Relaxed crystal structures

AgBiSBr2 (Cmcm), relaxed in r2SCAN+D4:
{"group": "Cmcm", "cell": {"a": 4.058, "b": 14.041, "c": 9.139}, "sites": [["Ag", "4a", 0, 0, 0], ["Bi", "4c", 0, 0.299, 0.25], ["S", "4c", 0, 0.9228, 0.25], ["Br", "8f", 0, 0.3491, 0.5636]]}

AgBiSCl2 (Cmcm), relaxed in r2SCAN+D4:
{"group": "Cmcm", "cell": {"a": 3.997, "b": 13.682, "c": 8.734}, "sites": [["Ag", "4a", 0, 0, 0], ["Bi", "4c", 0, 0.2895, 0.25], ["S", "4c", 0, 0.9188, 0.25], ["Cl", "8f", 0, 0.3432, 0.5621]]}

AgBiSeCl2 (Cmcm), relaxed in r2SCAN+D4:
{"group": "Cmcm", "cell": {"a": 4.08, "b": 13.899, "c": 8.906}, "sites": [["Ag", "4a", 0, 0, 0], ["Bi", "4c", 0, 0.2812, 0.25], ["Se", "4c", 0, 0.9168, 0.25], ["Cl", "8f", 0, 0.3405, 0.5605]]}

LaAgSeCl2 (Cmcm), relaxed in r2SCAN+D4:
{"group": "Cmcm", "cell": {"a": 4.224, "b": 13.787, "c": 8.98}, "sites": [["Ag", "4a", 0, 0, 0], ["La", "4c", 0, 0.267, 0.25], ["Se", "4c", 0, 0.9183, 0.25], ["Cl", "8f", 0, 0.3323, 0.5714]]}

BiCuSeCl2 (Cmcm), relaxed in r2SCAN+D4:
{"group": "Cmcm", "cell": {"a": 4.111, "b": 12.815, "c": 8.679}, "sites": [["Cu", "4a", 0, 0, 0], ["Bi", "4c", 0, 0.2871, 0.25], ["Se", "4c", 0, 0.9346, 0.25], ["Cl", "8f", 0, 0.3503, 0.5594]]}

BiAuSeBr2 (Cmcm), relaxed in r2SCAN+D4:
{"group": "Cmcm", "cell": {"a": 4.239, "b": 14.762, "c": 8.813}, "sites": [["Au", "4a", 0, 0, 0], ["Bi", "4c", 0, 0.291, 0.25], ["Se", "4c", 0, 0.9235, 0.25], ["Br", "8f", 0, 0.3394, 0.5677]]}

AgBiSeBr2 (Cmcm), relaxed in r2SCAN+D4:
{"group": "Cmcm", "cell": {"a": 4.151, "b": 14.155, "c": 9.297}, "sites": [["Ag", "4a", 0, 0, 0], ["Bi", "4c", 0, 0.2911, 0.25], ["Se", "4c", 0, 0.9223, 0.25], ["Br", "8f", 0, 0.3473, 0.5619]]}

LaScSe3 (Cmcm), relaxed in r2SCAN+D4:
{"group": "Cmcm", "cell": {"a": 4.009, "b": 12.777, "c": 9.787}, "sites": [["Sc", "4a", 0, 0, 0], ["La", "4c", 0, 0.2535, 0.25], ["Se", "4c", 0, 0.9252, 0.25], ["Se", "8f", 0, 0.3611, 0.557]]}

YScSe3 (Cmcm), relaxed in r2SCAN+D4:
{"group": "Cmcm", "cell": {"a": 3.862, "b": 12.619, "c": 9.617}, "sites": [["Sc", "4a", 0, 0, 0], ["Y", "4c", 0, 0.2518, 0.25], ["Se", "4c", 0, 0.9146, 0.25], ["Se", "8f", 0, 0.3574, 0.5627]]}

YRhSe3 (Cmcm), relaxed in r2SCAN:
{"group": "Cmcm", "cell": {"a": 3.913, "b": 11.296, "c": 9.318}, "sites": [["Rh", "4a", 0, 0, 0], ["Y", "4c", 0, 0.2289, 0.25], ["Se", "4c", 0, 0.9161, 0.25], ["Se", "8f", 0, 0.3608, 0.5352]]}

YIrSe3 (Cmcm), relaxed in r2SCAN:
{"group": "Cmcm", "cell": {"a": 3.931, "b": 11.29, "c": 9.286}, "sites": [["Ir", "4a", 0, 0, 0], ["Y", "4c", 0, 0.2239, 0.25], ["Se", "4c", 0, 0.9127, 0.25], ["Se", "8f", 0, 0.3616, 0.5337]]}

LiYSeCl2 (Cmcm), relaxed in r2SCAN:
{"group": "Cmcm", "cell": {"a": 3.843, "b": 12.539, "c": 9.144}, "sites": [["Li", "4a", 0, 0, 0], ["Y", "4c", 0, 0.2644, 0.25], ["Se", "4c", 0, 0.9203, 0.25], ["Cl", "8f", 0, 0.3451, 0.5718]]}

LiYbCl3 (Cmcm), relaxed in r2SCAN+D4:
{"group": "Cmcm", "cell": {"a": 3.77, "b": 12.087, "c": 8.924}, "sites": [["Li", "4a", 0, 0, 0], ["Yb", "4c", 0, 0.2534, 0.25], ["Cl", "4c", 0, 0.9193, 0.25], ["Cl", "8f", 0, 0.3573, 0.5634]]}

AcScSe2S (Cmcm), relaxed in r2SCAN:
{"group": "Cmcm", "cell": {"a": 4.097, "b": 12.957, "c": 9.631}, "sites": [["Sc", "4a", 0, 0, 0], ["Ac", "4c", 0, 0.2645, 0.25], ["S", "4c", 0, 0.9311, 0.25], ["Se", "8f", 0, 0.3648, 0.5568]]}

Y2Se3 (Cmcm), relaxed in r2SCAN+D4:
{"group": "Cmcm", "cell": {"a": 3.944, "b": 13.087, "c": 9.983}, "sites": [["Y", "4a", 0, 0, 0], ["Y", "4c", 0, 0.2486, 0.25], ["Se", "4c", 0, 0.9031, 0.25], ["Se", "8f", 0, 0.3539, 0.5708]]}
